Relaxed structures: GaAs0.5625Sb0.4375/Al0.9375Ga0.0625As on GaAs(001)

Each layer is strained to the substrate's lattice, and an alloy is one quasirandom cell.

A superlattice of the two layers (Al23As39Ga25Sb9), relaxed in r2SCAN:
96
Lattice="7.9917 0 0 0 7.9917 0 0 0 35.1215" pbc="T T T"
Ga 0.067 0.029 0.734
Ga 7.986 3.967 0.823
Ga 3.912 7.987 0.775
Ga 4.002 3.996 0.861
As 1.974 0.017 2.24
Sb 6.005 0.006 2.297
As 1.982 3.981 2.251
As 6.011 3.966 2.303
Ga 1.937 5.995 3.637
Ga 1.993 2.001 3.706
Ga 6.091 5.894 3.787
Ga 5.991 2.07 3.858
As 0.05 2.012 5.207
As 3.937 2.016 5.215
As 0.071 5.977 5.206
Sb 3.96 5.982 5.256
Ga 0.078 0.002 6.628
Ga 0.096 3.992 6.647
Ga 3.902 0.117 6.744
Ga 3.886 3.883 6.766
As 1.955 0.037 8.208
Sb 6.022 0.045 8.234
As 1.953 3.957 8.212
Sb 6.023 3.956 8.235
Ga 1.99 5.98 9.582
Ga 1.914 2.013 9.7
Ga 5.981 5.998 9.797
Ga 6.117 2 9.919
As 0.085 2.027 11.326
Sb 3.952 2.014 11.335
Sb 0.057 5.981 11.315
Sb 3.921 5.969 11.329
Ga 0.114 0.11 12.801
Ga 0.032 3.901 12.895
Ga 3.869 7.987 12.926
Ga 3.983 3.99 13.014
Sb 6.029 0.025 14.344
As 1.947 0.039 14.402
As 6.04 3.945 14.369
As 1.965 3.961 14.403
Ga 6.125 5.898 15.82
Ga 1.891 5.993 15.768
Ga 1.99 2.004 15.89
Ga 5.997 2.065 15.945
As 3.981 2.018 17.347
As 0.024 5.975 17.344
Sb 3.993 5.982 17.283
As 0.012 2.013 17.353
Al 7.991 0.003 18.759
Al 4.001 0.087 18.832
Al 0.019 3.991 18.79
Al 3.979 3.917 18.864
As 1.98 0.014 20.226
As 6.015 0.015 20.227
As 6.014 3.983 20.232
As 1.979 3.982 20.267
Al 5.995 5.996 21.648
Al 1.979 1.99 21.686
Al 6.014 1.999 21.675
Al 1.997 6.002 21.657
As 4 1.996 23.085
As 7.989 1.996 23.121
As 3.998 5.997 23.079
As 7.989 5.997 23.084
Al 0 4.005 24.524
Al 3.996 3.999 24.511
Al 3.997 7.99 24.514
Al 7.99 7.984 24.527
As 5.991 0.002 25.942
As 2.001 3.999 25.944
As 5.991 3.995 25.943
As 2 7.991 25.944
Al 1.998 1.998 27.371
Al 5.992 1.997 27.372
Al 1.998 5.995 27.37
Ga 5.992 5.997 27.371
As 3.996 1.995 28.797
As 7.989 1.994 28.797
As 0.001 5.998 28.799
As 3.993 5.999 28.796
Al 7.99 0.001 30.233
Al 4.003 3.999 30.212
Al 7.981 3.996 30.217
Al 3.996 7.99 30.229
As 2 4.002 31.616
As 5.988 4.001 31.654
As 2 7.986 31.662
As 5.99 7.987 31.66
Al 2.015 2.022 33.052
Al 5.976 2 33.075
Al 1.995 5.969 33.075
Al 5.992 5.992 33.096
As 0.011 2.023 34.452
As 3.984 2.018 34.508
As 0.008 5.972 34.506
As 3.982 5.969 34.507
